Relaxed crystal structures

Y24Cu7MoO48 (P1), relaxed in r2SCAN+U:
{"group": "P1", "cell": {"a": 10.449, "b": 10.917, "c": 10.172, "alpha": 88.05, "beta": 63.57, "gamma": 87.87}, "sites": [["Y", "1a", 0, 0, 0], ["Y", "1a", 0.9912, 0.716, 0.5051], ["Y", "1a", 0.8786, 0.0044, 0.4327], ["Y", "1a", 0.2519, 0.4692, 0.2963], ["Y", "1a", 0.2489, 0.218, 0.7412], ["Y", "1a", 0.1295, 0.5021, 0.6884], ["Y", "1a", 0.5018, -0.0068, 0.5074], ["Y", "1a", 0.5068, 0.7132, 0.9839], ["Y", "1a", 0.3826, 0.0029, 0.9285], ["Y", "1a", 0.7509, 0.4751, 0.7905], ["Y", "1a", 0.7496, 0.2177, 0.2386], ["Y", "1a", 0.6275, 0.5022, 0.1891], ["Y", "1a", 0.1278, 0.2278, 0.1577], ["Y", "1a", 0.1234, 0.9658, 0.6065], ["Y", "1a", 0.0008, 0.25, 0.5594], ["Y", "1a", 0.3729, 0.7403, 0.3831], ["Y", "1a", 0.3741, 0.4666, 0.8677], ["Y", "1a", 0.2632, 0.7532, 0.7922], ["Y", "1a", 0.6252, 0.2353, 0.6486], ["Y", "1a", 0.6215, 0.964, 0.1088], ["Y", "1a", 0.5012, 0.2507, 0.059], ["Y", "1a", 0.8787, 0.7309, 0.9099], ["Y", "1a", 0.871, 0.4663, 0.3697], ["Y", "1a", 0.7488, 0.7559, 0.3124], ["Mo", "1a", 0.1318, 0.7387, 0.1508], ["Cu", "1a", 0.3762, 0.2325, 0.4003], ["Cu", "1a", 0.6269, 0.734, 0.6475], ["Cu", "1a", 0.8748, 0.2352, 0.8999], ["Cu", "1a", 0.2496, -0.0167, 0.2709], ["Cu", "1a", 0.5005, 0.4864, 0.5258], ["Cu", "1a", 0.7514, -0.0169, 0.7725], ["Cu", "1a", 0.0039, 0.4842, 0.0265], ["O", "1a", 0.6781, 0.8678, 0.5199], ["O", "1a", 0.1767, 0.8492, 0.4107], ["O", "1a", 0.9645, 0.8279, 0.3009], ["O", "1a", 0.9042, 0.8939, 0.6322], ["O", "1a", 0.9314, 0.6119, 0.7099], ["O", "1a", 0.9419, 0.1001, 0.2144], ["O", "1a", 0.9474, 0.361, 0.7666], ["O", "1a", 0.4372, 0.3548, 0.6554], ["O", "1a", 0.2225, 0.3327, 0.5258], ["O", "1a", 0.1572, 0.392, 0.8876], ["O", "1a", 0.1882, 0.1194, 0.9489], ["O", "1a", 0.1919, 0.6029, 0.4797], ["O", "1a", 0.1817, 0.8679, 1.0096], ["O", "1a", 0.6973, 0.8512, 0.9013], ["O", "1a", 0.4715, 0.8228, 0.7902], ["O", "1a", 0.409, 0.8771, 0.1309], ["O", "1a", 0.4298, 0.6068, 0.1983], ["O", "1a", 0.4433, 0.1021, 0.7172], ["O", "1a", 0.4486, 0.3583, 0.2669], ["O", "1a", 0.9395, 0.3542, 0.1575], ["O", "1a", 0.7227, 0.3338, 0.0278], ["O", "1a", 0.6568, 0.394, 0.3883], ["O", "1a", 0.6876, 0.1205, 0.4479], ["O", "1a", 0.695, 0.603, 0.981], ["O", "1a", 0.8098, 0.116, 0.6464], ["O", "1a", 0.3037, 0.1075, 0.5345], ["O", "1a", 0.0877, 0.0867, 0.4101], ["O", "1a", 0.0283, 0.1344, 0.7752], ["O", "1a", 0.062, 0.863, 0.8158], ["O", "1a", 0.0618, 0.3521, 0.3528], ["O", "1a", 0.0698, 0.6152, 0.8954], ["O", "1a", 0.5763, 0.6001, 0.7748], ["O", "1a", 0.3477, 0.5762, 0.6658], ["O", "1a", 0.2911, 0.6441, 0.9963], ["O", "1a", 0.3066, 0.369, 0.0838], ["O", "1a", 0.3226, 0.8563, 0.587], ["O", "1a", 0.3241, 0.1153, 0.1309], ["O", "1a", 0.8013, 0.1089, 0.0323], ["O", "1a", 0.5957, 0.0735, 0.9101], ["O", "1a", 0.5294, 0.1338, 0.2736], ["O", "1a", 0.5598, 0.8647, 0.3173], ["O", "1a", 0.564, 0.3497, 0.8509], ["O", "1a", 0.5579, 0.617, 0.3939], ["O", "1a", 0.0713, 0.6035, 0.2836], ["O", "1a", 0.8508, 0.5807, 0.1635], ["O", "1a", 0.7829, 0.6459, 0.504], ["O", "1a", 0.8071, 0.3678, 0.5817], ["O", "1a", 0.8237, 0.8589, 0.098]]}

Y24Cu7CoO48 (P-1), relaxed in r2SCAN+U:
{"group": "P-1", "cell": {"a": 10.135, "b": 10.466, "c": 10.897, "alpha": 87.6, "beta": 87.85, "gamma": 63.21}, "sites": [["Y", "1a", 0, 0, 0], ["Y", "1e", 0.5, 0.5, 0], ["Y", "2i", 0.0359, 0.5025, 0.2678], ["Y", "2i", 0.0901, 0.6227, 0.9832], ["Y", "2i", 0.1292, 0.1249, 0.2477], ["Y", "2i", 0.1589, 0.6283, 0.5179], ["Y", "2i", 0.2165, 0.7475, 0.233], ["Y", "2i", 0.25, 0.25, 0.5003], ["Y", "2i", 0.2836, 0.7524, 0.7673], ["Y", "2i", 0.3401, 0.8723, 0.4814], ["Y", "2i", 0.3704, 0.3755, 0.7528], ["Y", "2i", 0.4098, 0.8774, 0.0169], ["Y", "2i", 0.464, 0.9974, 0.7322], ["Cu", "1b", 0, 0, 0.5], ["Cu", "2i", 0.1243, 0.1248, 0.7496], ["Cu", "2i", 0.25, 0.25, 0], ["Cu", "2i", 0.3758, 0.375, 0.2504], ["Co", "1h", 0.5, 0.5, 0.5], ["O", "2i", 0.0071, 0.8115, 0.12], ["O", "2i", 0.0124, 0.7204, 0.3439], ["O", "2i", 0.0519, 0.3073, 0.3798], ["O", "2i", 0.0723, 0.8169, 0.869], ["O", "2i", 0.1154, 0.4047, 0.9051], ["O", "2i", 0.1178, 0.3156, 0.1294], ["O", "2i", 0.1308, 0.9395, 0.3686], ["O", "2i", 0.1391, 0.8445, 0.5918], ["O", "2i", 0.1743, 0.4334, 0.6303], ["O", "2i", 0.1997, 0.941, 0.1184], ["O", "2i", 0.2389, 0.53, 0.157], ["O", "2i", 0.244, 0.4381, 0.3808], ["O", "2i", 0.2563, 0.0617, 0.6193], ["O", "2i", 0.2609, 0.9698, 0.8432], ["O", "2i", 0.3002, 0.5591, 0.8822], ["O", "2i", 0.3258, 0.0668, 0.3697], ["O", "2i", 0.3621, 0.6547, 0.4062], ["O", "2i", 0.368, 0.5614, 0.6309], ["O", "2i", 0.3821, 0.1845, 0.8706], ["O", "2i", 0.3848, 0.0954, 0.0948], ["O", "2i", 0.4277, 0.6831, 0.1308], ["O", "2i", 0.4482, 0.1929, 0.6205], ["O", "2i", 0.4871, 0.7794, 0.656], ["O", "2i", 0.4928, 0.6886, 0.88]]}

Y24Cu7VO48 (P1), relaxed in r2SCAN+U:
{"group": "P1", "cell": {"a": 10.454, "b": 10.911, "c": 10.145, "alpha": 87.95, "beta": 63.44, "gamma": 87.76}, "sites": [["Y", "1a", 0, 0, 0], ["Y", "1a", 0.9908, 0.7196, 0.4942], ["Y", "1a", 0.8752, 0.0071, 0.4257], ["Y", "1a", 0.2501, 0.4738, 0.2918], ["Y", "1a", 0.2476, 0.222, 0.7313], ["Y", "1a", 0.1258, 0.5063, 0.6825], ["Y", "1a", 0.4975, 0.0001, 0.4985], ["Y", "1a", 0.5013, 0.7197, 0.9815], ["Y", "1a", 0.3787, 0.0068, 0.922], ["Y", "1a", 0.7476, 0.4805, 0.784], ["Y", "1a", 0.7438, 0.2206, 0.2333], ["Y", "1a", 0.6234, 0.5064, 0.1832], ["Y", "1a", 0.1232, 0.2394, 0.1425], ["Y", "1a", 0.1227, 0.9704, 0.604], ["Y", "1a", 0.0032, 0.2567, 0.5542], ["Y", "1a", 0.3723, 0.7412, 0.385], ["Y", "1a", 0.3716, 0.4699, 0.8626], ["Y", "1a", 0.2574, 0.7575, 0.792], ["Y", "1a", 0.6243, 0.2372, 0.6457], ["Y", "1a", 0.6232, 0.9712, 0.1047], ["Y", "1a", 0.5003, 0.2551, 0.0563], ["Y", "1a", 0.875, 0.7363, 0.9015], ["Y", "1a", 0.8692, 0.4701, 0.3641], ["Y", "1a", 0.7453, 0.7575, 0.3065], ["V", "1a", 0.1236, 0.7371, 0.1434], ["Cu", "1a", 0.374, 0.2378, 0.394], ["Cu", "1a", 0.6232, 0.7391, 0.6436], ["Cu", "1a", 0.8735, 0.2391, 0.8936], ["Cu", "1a", 0.2477, -0.0114, 0.265], ["Cu", "1a", 0.4982, 0.4892, 0.5217], ["Cu", "1a", 0.7496, -0.0131, 0.7654], ["Cu", "1a", -0.0006, 0.4894, 0.0222], ["O", "1a", 0.6774, 0.8719, 0.5128], ["O", "1a", 0.1822, 0.8581, 0.396], ["O", "1a", 0.9729, 0.8276, 0.2812], ["O", "1a", 0.9026, 0.8955, 0.6261], ["O", "1a", 0.9278, 0.6173, 0.702], ["O", "1a", 0.9411, 0.1051, 0.2106], ["O", "1a", 0.9412, 0.367, 0.763], ["O", "1a", 0.436, 0.3582, 0.6519], ["O", "1a", 0.2119, 0.3459, 0.5248], ["O", "1a", 0.1533, 0.395, 0.8867], ["O", "1a", 0.187, 0.1224, 0.9411], ["O", "1a", 0.1884, 0.612, 0.4752], ["O", "1a", 0.1792, 0.8678, 1.0108], ["O", "1a", 0.6902, 0.8561, 0.897], ["O", "1a", 0.4669, 0.8268, 0.7875], ["O", "1a", 0.4007, 0.8926, 0.1286], ["O", "1a", 0.4258, 0.6168, 0.1942], ["O", "1a", 0.4426, 0.1059, 0.7107], ["O", "1a", 0.4508, 0.368, 0.2532], ["O", "1a", 0.9326, 0.3595, 0.1527], ["O", "1a", 0.7199, 0.3359, 0.0233], ["O", "1a", 0.6545, 0.3976, 0.3843], ["O", "1a", 0.6861, 0.1233, 0.4435], ["O", "1a", 0.6905, 0.6091, 0.9748], ["O", "1a", 0.814, 0.1182, 0.6359], ["O", "1a", 0.2966, 0.1081, 0.5355], ["O", "1a", 0.0934, 0.0822, 0.4011], ["O", "1a", 0.0275, 0.1412, 0.7653], ["O", "1a", 0.059, 0.8673, 0.8129], ["O", "1a", 0.0602, 0.3543, 0.3442], ["O", "1a", 0.065, 0.6204, 0.8919], ["O", "1a", 0.5679, 0.6061, 0.7744], ["O", "1a", 0.3444, 0.5801, 0.6618], ["O", "1a", 0.2744, 0.6487, 1.0049], ["O", "1a", 0.305, 0.3715, 0.0773], ["O", "1a", 0.3199, 0.8581, 0.5843], ["O", "1a", 0.3133, 0.118, 0.1338], ["O", "1a", 0.8059, 0.1109, 0.0237], ["O", "1a", 0.594, 0.08, 0.9016], ["O", "1a", 0.5357, 0.1313, 0.2617], ["O", "1a", 0.5573, 0.866, 0.3113], ["O", "1a", 0.5617, 0.3546, 0.8464], ["O", "1a", 0.5567, 0.6199, 0.3896], ["O", "1a", 0.0704, 0.6085, 0.2768], ["O", "1a", 0.8474, 0.5857, 0.1587], ["O", "1a", 0.7799, 0.6504, 0.5003], ["O", "1a", 0.8062, 0.3715, 0.5764], ["O", "1a", 0.8212, 0.8618, 0.093]]}

Y24Cu7FeO48 (P-1), relaxed in r2SCAN+U:
{"group": "P-1", "cell": {"a": 10.146, "b": 10.466, "c": 10.896, "alpha": 87.61, "beta": 87.83, "gamma": 63.18}, "sites": [["Y", "1a", 0, 0, 0], ["Y", "1e", 0.5, 0.5, 0], ["Y", "2i", 0.0359, 0.5027, 0.2677], ["Y", "2i", 0.0901, 0.6229, 0.9833], ["Y", "2i", 0.1304, 0.1247, 0.247], ["Y", "2i", 0.1573, 0.6289, 0.5179], ["Y", "2i", 0.2167, 0.7474, 0.233], ["Y", "2i", 0.2522, 0.2499, 0.499], ["Y", "2i", 0.2832, 0.7525, 0.7672], ["Y", "2i", 0.3397, 0.8726, 0.4814], ["Y", "2i", 0.3686, 0.3761, 0.7534], ["Y", "2i", 0.41, 0.8772, 0.0169], ["Y", "2i", 0.4636, 0.9979, 0.7322], ["Cu", "1b", 0, 0, 0.5], ["Cu", "2i", 0.1242, 0.1249, 0.7494], ["Cu", "2i", 0.25, 0.25, 0], ["Cu", "2i", 0.3756, 0.3751, 0.2503], ["Fe", "1h", 0.5, 0.5, 0.5], ["O", "2i", 0.007, 0.8116, 0.1199], ["O", "2i", 0.0132, 0.7205, 0.3434], ["O", "2i", 0.0528, 0.3068, 0.3795], ["O", "2i", 0.0719, 0.8171, 0.8687], ["O", "2i", 0.1162, 0.4046, 0.9047], ["O", "2i", 0.1176, 0.316, 0.129], ["O", "2i", 0.1307, 0.9402, 0.3685], ["O", "2i", 0.1395, 0.8446, 0.5914], ["O", "2i", 0.1736, 0.4333, 0.6298], ["O", "2i", 0.2, 0.9406, 0.1179], ["O", "2i", 0.2393, 0.5301, 0.1566], ["O", "2i", 0.2429, 0.4387, 0.38], ["O", "2i", 0.2562, 0.0625, 0.619], ["O", "2i", 0.2611, 0.9698, 0.8428], ["O", "2i", 0.3, 0.5596, 0.8827], ["O", "2i", 0.3263, 0.0663, 0.3694], ["O", "2i", 0.3615, 0.6542, 0.4069], ["O", "2i", 0.3665, 0.5618, 0.631], ["O", "2i", 0.3822, 0.1843, 0.8709], ["O", "2i", 0.3842, 0.0954, 0.0951], ["O", "2i", 0.4285, 0.6829, 0.1314], ["O", "2i", 0.4485, 0.1933, 0.6209], ["O", "2i", 0.488, 0.7797, 0.6556], ["O", "2i", 0.4924, 0.6887, 0.8797]]}

Y24Cu7CrO48 (P-1), relaxed in r2SCAN+U:
{"group": "P-1", "cell": {"a": 10.154, "b": 10.462, "c": 10.9, "alpha": 87.72, "beta": 87.99, "gamma": 63.25}, "sites": [["Y", "1a", 0, 0, 0], ["Y", "1e", 0.5, 0.5, 0], ["Y", "2i", 0.0379, 0.5031, 0.2684], ["Y", "2i", 0.0896, 0.6232, 0.9842], ["Y", "2i", 0.1355, 0.1248, 0.244], ["Y", "2i", 0.155, 0.6303, 0.5196], ["Y", "2i", 0.2174, 0.7482, 0.2335], ["Y", "2i", 0.2537, 0.2501, 0.4988], ["Y", "2i", 0.2815, 0.7519, 0.7674], ["Y", "2i", 0.3388, 0.8743, 0.4803], ["Y", "2i", 0.3626, 0.3775, 0.7564], ["Y", "2i", 0.4102, 0.8765, 0.0165], ["Y", "2i", 0.4619, 0.9983, 0.7321], ["Cu", "1b", 0, 0, 0.5], ["Cu", "2i", 0.1235, 0.1247, 0.7489], ["Cu", "2i", 0.2501, 0.2501, 0.9999], ["Cu", "2i", 0.3769, 0.3756, 0.251], ["Cr", "1h", 0.5, 0.5, 0.5], ["O", "2i", 0.0069, 0.8119, 0.1203], ["O", "2i", 0.0148, 0.7215, 0.3436], ["O", "2i", 0.0551, 0.3061, 0.3781], ["O", "2i", 0.0696, 0.817, 0.8684], ["O", "2i", 0.1175, 0.3187, 0.1278], ["O", "2i", 0.1185, 0.4044, 0.9029], ["O", "2i", 0.1299, 0.9441, 0.3674], ["O", "2i", 0.1417, 0.8446, 0.5896], ["O", "2i", 0.1704, 0.4327, 0.6293], ["O", "2i", 0.2009, 0.9397, 0.1166], ["O", "2i", 0.2397, 0.5305, 0.1579], ["O", "2i", 0.2457, 0.4393, 0.3815], ["O", "2i", 0.2556, 0.0637, 0.6185], ["O", "2i", 0.2609, 0.9696, 0.8421], ["O", "2i", 0.2988, 0.5606, 0.8859], ["O", "2i", 0.3289, 0.0665, 0.3694], ["O", "2i", 0.3587, 0.6557, 0.4073], ["O", "2i", 0.3607, 0.562, 0.6348], ["O", "2i", 0.3819, 0.0958, 0.0965], ["O", "2i", 0.3825, 0.1822, 0.872], ["O", "2i", 0.4304, 0.6826, 0.1322], ["O", "2i", 0.4482, 0.1949, 0.6221], ["O", "2i", 0.4865, 0.7783, 0.6545], ["O", "2i", 0.4922, 0.6887, 0.8792]]}

Y24Cu7CrO48 (P-1), relaxed in r2SCANh:
{"group": "P-1", "cell": {"a": 10.136, "b": 10.436, "c": 10.874, "alpha": 87.76, "beta": 88.06, "gamma": 63.19}, "sites": [["Y", "1a", 0, 0, 0], ["Y", "1e", 0.5, 0.5, 0], ["Y", "2i", 0.0377, 0.503, 0.2681], ["Y", "2i", 0.0897, 0.6232, 0.9845], ["Y", "2i", 0.1347, 0.1249, 0.2444], ["Y", "2i", 0.1551, 0.6302, 0.5195], ["Y", "2i", 0.2174, 0.7483, 0.2336], ["Y", "2i", 0.2535, 0.2502, 0.4989], ["Y", "2i", 0.2815, 0.7517, 0.7672], ["Y", "2i", 0.3388, 0.8745, 0.4808], ["Y", "2i", 0.3633, 0.3774, 0.756], ["Y", "2i", 0.41, 0.8765, 0.0162], ["Y", "2i", 0.4622, 0.9984, 0.7324], ["Cu", "1b", 0, 0, 0.5], ["Cu", "2i", 0.1236, 0.1247, 0.749], ["Cu", "2i", 0.2501, 0.2501, 0.9999], ["Cu", "2i", 0.3769, 0.3757, 0.2511], ["Cr", "1h", 0.5, 0.5, 0.5], ["O", "2i", 0.0062, 0.8125, 0.1211], ["O", "2i", 0.0139, 0.7224, 0.343], ["O", "2i", 0.0549, 0.3063, 0.3783], ["O", "2i", 0.0699, 0.8169, 0.8685], ["O", "2i", 0.1182, 0.3179, 0.1271], ["O", "2i", 0.1189, 0.4034, 0.9037], ["O", "2i", 0.1294, 0.9443, 0.3685], ["O", "2i", 0.1403, 0.8459, 0.5894], ["O", "2i", 0.1704, 0.4327, 0.6295], ["O", "2i", 0.2009, 0.9398, 0.1167], ["O", "2i", 0.2404, 0.5296, 0.1585], ["O", "2i", 0.2465, 0.4388, 0.3807], ["O", "2i", 0.2551, 0.0643, 0.6195], ["O", "2i", 0.2601, 0.9707, 0.8416], ["O", "2i", 0.2987, 0.5605, 0.886], ["O", "2i", 0.3288, 0.0665, 0.3693], ["O", "2i", 0.3593, 0.6553, 0.4076], ["O", "2i", 0.3605, 0.562, 0.6347], ["O", "2i", 0.3815, 0.0967, 0.0957], ["O", "2i", 0.3818, 0.1829, 0.8727], ["O", "2i", 0.43, 0.6828, 0.132], ["O", "2i", 0.4486, 0.1947, 0.6219], ["O", "2i", 0.4872, 0.7773, 0.655], ["O", "2i", 0.4929, 0.6881, 0.8784]]}

Y24Cu7RuO48 (P1), relaxed in r2SCAN+U:
{"group": "P1", "cell": {"a": 10.449, "b": 10.922, "c": 10.154, "alpha": 88.08, "beta": 63.54, "gamma": 87.87}, "sites": [["Y", "1a", 0, 0, 0], ["Y", "1a", 0.9925, 0.7154, 0.4997], ["Y", "1a", 0.8774, 0.0059, 0.4306], ["Y", "1a", 0.25, 0.4719, 0.2929], ["Y", "1a", 0.2475, 0.2196, 0.7385], ["Y", "1a", 0.1293, 0.5038, 0.6865], ["Y", "1a", 0.5006, -0.0057, 0.506], ["Y", "1a", 0.5058, 0.7159, 0.9821], ["Y", "1a", 0.3803, 0.0044, 0.9271], ["Y", "1a", 0.75, 0.4771, 0.7876], ["Y", "1a", 0.7487, 0.2194, 0.2364], ["Y", "1a", 0.626, 0.5034, 0.1868], ["Y", "1a", 0.1269, 0.2294, 0.1555], ["Y", "1a", 0.1215, 0.9674, 0.6039], ["Y", "1a", -0.0002, 0.2514, 0.5579], ["Y", "1a", 0.3719, 0.7424, 0.3798], ["Y", "1a", 0.3733, 0.4677, 0.8654], ["Y", "1a", 0.2604, 0.7566, 0.7921], ["Y", "1a", 0.6242, 0.2367, 0.6465], ["Y", "1a", 0.6211, 0.966, 0.1067], ["Y", "1a", 0.5002, 0.252, 0.057], ["Y", "1a", 0.8777, 0.7331, 0.9061], ["Y", "1a", 0.8714, 0.468, 0.3669], ["Y", "1a", 0.7466, 0.7559, 0.3099], ["Ru", "1a", 0.129, 0.7388, 0.1479], ["Cu", "1a", 0.3751, 0.2342, 0.3981], ["Cu", "1a", 0.6257, 0.7354, 0.6454], ["Cu", "1a", 0.8741, 0.2366, 0.8978], ["Cu", "1a", 0.2481, -0.0153, 0.2682], ["Cu", "1a", 0.4993, 0.4883, 0.5241], ["Cu", "1a", 0.7502, -0.0157, 0.7699], ["Cu", "1a", 0.0029, 0.4861, 0.0249], ["O", "1a", 0.6791, 0.8688, 0.5162], ["O", "1a", 0.1748, 0.8501, 0.4065], ["O", "1a", 0.9672, 0.828, 0.2912], ["O", "1a", 0.9029, 0.8944, 0.6292], ["O", "1a", 0.9314, 0.6131, 0.7065], ["O", "1a", 0.9408, 0.102, 0.2133], ["O", "1a", 0.946, 0.363, 0.7652], ["O", "1a", 0.4361, 0.3566, 0.6536], ["O", "1a", 0.2213, 0.3339, 0.5251], ["O", "1a", 0.1564, 0.3943, 0.8853], ["O", "1a", 0.1865, 0.1219, 0.9466], ["O", "1a", 0.193, 0.6046, 0.4778], ["O", "1a", 0.1831, 0.8724, 1.0069], ["O", "1a", 0.6957, 0.8526, 0.8992], ["O", "1a", 0.4704, 0.8243, 0.7877], ["O", "1a", 0.4083, 0.8785, 0.1299], ["O", "1a", 0.4291, 0.6085, 0.1949], ["O", "1a", 0.442, 0.1038, 0.7151], ["O", "1a", 0.4469, 0.3603, 0.2649], ["O", "1a", 0.9387, 0.3556, 0.1549], ["O", "1a", 0.7216, 0.3349, 0.0264], ["O", "1a", 0.6556, 0.3958, 0.3862], ["O", "1a", 0.6864, 0.1215, 0.4458], ["O", "1a", 0.6942, 0.6051, 0.9785], ["O", "1a", 0.8087, 0.117, 0.6436], ["O", "1a", 0.3031, 0.1086, 0.5315], ["O", "1a", 0.0861, 0.0875, 0.4085], ["O", "1a", 0.0275, 0.1365, 0.7714], ["O", "1a", 0.0602, 0.8652, 0.8136], ["O", "1a", 0.0614, 0.3528, 0.3509], ["O", "1a", 0.0685, 0.6179, 0.8951], ["O", "1a", 0.573, 0.6019, 0.7744], ["O", "1a", 0.3468, 0.5782, 0.6654], ["O", "1a", 0.2844, 0.6459, 1], ["O", "1a", 0.3058, 0.3702, 0.0809], ["O", "1a", 0.3205, 0.858, 0.5848], ["O", "1a", 0.323, 0.1171, 0.1291], ["O", "1a", 0.8015, 0.11, 0.03], ["O", "1a", 0.5949, 0.0749, 0.908], ["O", "1a", 0.5286, 0.1358, 0.2706], ["O", "1a", 0.5589, 0.8662, 0.3154], ["O", "1a", 0.5632, 0.3515, 0.8487], ["O", "1a", 0.5561, 0.6187, 0.3917], ["O", "1a", 0.0693, 0.6018, 0.2843], ["O", "1a", 0.8498, 0.5819, 0.162], ["O", "1a", 0.7814, 0.6473, 0.5023], ["O", "1a", 0.8061, 0.369, 0.5796], ["O", "1a", 0.8223, 0.8597, 0.0959]]}

Y24Cu7NiO48 (P-1), relaxed in r2SCAN+U:
{"group": "P-1", "cell": {"a": 10.13, "b": 10.465, "c": 10.895, "alpha": 87.57, "beta": 87.78, "gamma": 63.24}, "sites": [["Y", "1a", 0, 0, 0], ["Y", "1e", 0.5, 0.5, 0], ["Y", "2i", 0.0348, 0.5024, 0.2676], ["Y", "2i", 0.0904, 0.6224, 0.9828], ["Y", "2i", 0.1269, 0.125, 0.2489], ["Y", "2i", 0.1591, 0.6286, 0.5167], ["Y", "2i", 0.2159, 0.7473, 0.2328], ["Y", "2i", 0.2497, 0.2501, 0.5004], ["Y", "2i", 0.284, 0.7527, 0.7673], ["Y", "2i", 0.34, 0.872, 0.4816], ["Y", "2i", 0.3739, 0.3746, 0.7511], ["Y", "2i", 0.4098, 0.8777, 0.0172], ["Y", "2i", 0.4648, 0.997, 0.7322], ["Cu", "1b", 0, 0, 0.5], ["Cu", "2i", 0.1249, 0.1248, 0.7499], ["Cu", "2i", 0.25, 0.2501, 1], ["Cu", "2i", 0.3752, 0.3751, 0.2502], ["Ni", "1h", 0.5, 0.5, 0.5], ["O", "2i", 0.0068, 0.8114, 0.1197], ["O", "2i", 0.0111, 0.7201, 0.3437], ["O", "2i", 0.0513, 0.3076, 0.3805], ["O", "2i", 0.0734, 0.8168, 0.8692], ["O", "2i", 0.1143, 0.4048, 0.9059], ["O", "2i", 0.1178, 0.3145, 0.1298], ["O", "2i", 0.1308, 0.9383, 0.369], ["O", "2i", 0.1379, 0.8447, 0.5928], ["O", "2i", 0.1761, 0.4341, 0.6306], ["O", "2i", 0.1993, 0.9416, 0.1189], ["O", "2i", 0.2387, 0.5298, 0.1564], ["O", "2i", 0.243, 0.4383, 0.3803], ["O", "2i", 0.2566, 0.0612, 0.6195], ["O", "2i", 0.2612, 0.9697, 0.8434], ["O", "2i", 0.3009, 0.5586, 0.8807], ["O", "2i", 0.3246, 0.0671, 0.3695], ["O", "2i", 0.3613, 0.6562, 0.4056], ["O", "2i", 0.3703, 0.5613, 0.6284], ["O", "2i", 0.382, 0.1855, 0.87], ["O", "2i", 0.3857, 0.0954, 0.0942], ["O", "2i", 0.4267, 0.6833, 0.1303], ["O", "2i", 0.4484, 0.1919, 0.6199], ["O", "2i", 0.4878, 0.7793, 0.656], ["O", "2i", 0.4928, 0.6886, 0.88]]}

Y24Cu7TiO48 (P1), relaxed in r2SCAN+U:
{"group": "P1", "cell": {"a": 10.454, "b": 10.911, "c": 10.118, "alpha": 88.45, "beta": 63.67, "gamma": 87.6}, "sites": [["Y", "1a", 0, 0, 0], ["Y", "1a", 0.9848, 0.7277, 0.4754], ["Y", "1a", 0.8807, 0.0228, 0.3966], ["Y", "1a", 0.2493, 0.4965, 0.2525], ["Y", "1a", 0.2494, 0.2363, 0.7018], ["Y", "1a", 0.1317, 0.5192, 0.6532], ["Y", "1a", 0.4994, 0.0044, 0.484], ["Y", "1a", 0.5083, 0.7355, 0.9471], ["Y", "1a", 0.3821, 0.0246, 0.8937], ["Y", "1a", 0.7507, 0.4914, 0.755], ["Y", "1a", 0.7496, 0.2361, 0.2016], ["Y", "1a", 0.6268, 0.5199, 0.1531], ["Y", "1a", 0.1311, 0.2628, 0.097], ["Y", "1a", 0.115, 0.991, 0.5865], ["Y", "1a", 0.0052, 0.2685, 0.5182], ["Y", "1a", 0.3739, 0.7529, 0.3562], ["Y", "1a", 0.375, 0.4924, 0.833], ["Y", "1a", 0.2538, 0.7748, 0.7738], ["Y", "1a", 0.6264, 0.259, 0.604], ["Y", "1a", 0.623, 0.9853, 0.0734], ["Y", "1a", 0.5013, 0.2712, 0.022], ["Y", "1a", 0.877, 0.7477, 0.878], ["Y", "1a", 0.8746, 0.4874, 0.3313], ["Y", "1a", 0.7493, 0.7736, 0.2746], ["Ti", "1a", 0.1505, 0.7773, 0.1449], ["Cu", "1a", 0.3777, 0.2524, 0.3612], ["Cu", "1a", 0.6273, 0.7531, 0.6105], ["Cu", "1a", 0.8794, 0.2513, 0.8614], ["Cu", "1a", 0.2535, 0.0044, 0.2267], ["Cu", "1a", 0.499, 0.5062, 0.4926], ["Cu", "1a", 0.7547, 0.0024, 0.7345], ["Cu", "1a", 0.0014, 0.5056, -0.0079], ["O", "1a", 0.6858, 0.8854, 0.483], ["O", "1a", 0.1836, 0.8376, 0.3052], ["O", "1a", 0.9659, 0.8573, 0.2325], ["O", "1a", 0.9116, 0.9096, 0.5921], ["O", "1a", 0.9313, 0.627, 0.6766], ["O", "1a", 0.9472, 0.1306, 0.1891], ["O", "1a", 0.9473, 0.3799, 0.7312], ["O", "1a", 0.433, 0.3768, 0.6219], ["O", "1a", 0.2224, 0.3494, 0.493], ["O", "1a", 0.1568, 0.408, 0.8619], ["O", "1a", 0.182, 0.1347, 0.9082], ["O", "1a", 0.1913, 0.6223, 0.4488], ["O", "1a", 0.1953, 0.8904, 0.9809], ["O", "1a", 0.7011, 0.8697, 0.8602], ["O", "1a", 0.4716, 0.8451, 0.7459], ["O", "1a", 0.4175, 0.907, 0.0819], ["O", "1a", 0.4319, 0.6303, 0.164], ["O", "1a", 0.4451, 0.1258, 0.683], ["O", "1a", 0.4443, 0.3818, 0.2321], ["O", "1a", 0.932, 0.3777, 0.1213], ["O", "1a", 0.7235, 0.3485, -0.0078], ["O", "1a", 0.6556, 0.4108, 0.3576], ["O", "1a", 0.6836, 0.133, 0.4089], ["O", "1a", 0.6935, 0.6207, 0.945], ["O", "1a", 0.8089, 0.1354, 0.6079], ["O", "1a", 0.3121, 0.1244, 0.4935], ["O", "1a", 0.0926, 0.0878, 0.3889], ["O", "1a", 0.0327, 0.1596, 0.7219], ["O", "1a", 0.0558, 0.884, 0.7955], ["O", "1a", 0.0668, 0.3707, 0.3093], ["O", "1a", 0.0714, 0.6337, 0.8608], ["O", "1a", 0.5746, 0.6209, 0.7392], ["O", "1a", 0.3464, 0.5989, 0.6323], ["O", "1a", 0.2864, 0.6705, 0.9808], ["O", "1a", 0.311, 0.3941, 0.0429], ["O", "1a", 0.3071, 0.8738, 0.5552], ["O", "1a", 0.3173, 0.1433, 0.0952], ["O", "1a", 0.8168, 0.1233, -0.0062], ["O", "1a", 0.6006, 0.0931, 0.8745], ["O", "1a", 0.5322, 0.1587, 0.2244], ["O", "1a", 0.5539, 0.8835, 0.2876], ["O", "1a", 0.5651, 0.3702, 0.8113], ["O", "1a", 0.5588, 0.6352, 0.36], ["O", "1a", 0.0658, 0.6304, 0.2521], ["O", "1a", 0.8465, 0.6018, 0.1245], ["O", "1a", 0.7835, 0.6644, 0.469], ["O", "1a", 0.8112, 0.3871, 0.5417], ["O", "1a", 0.8126, 0.8751, 0.0661]]}
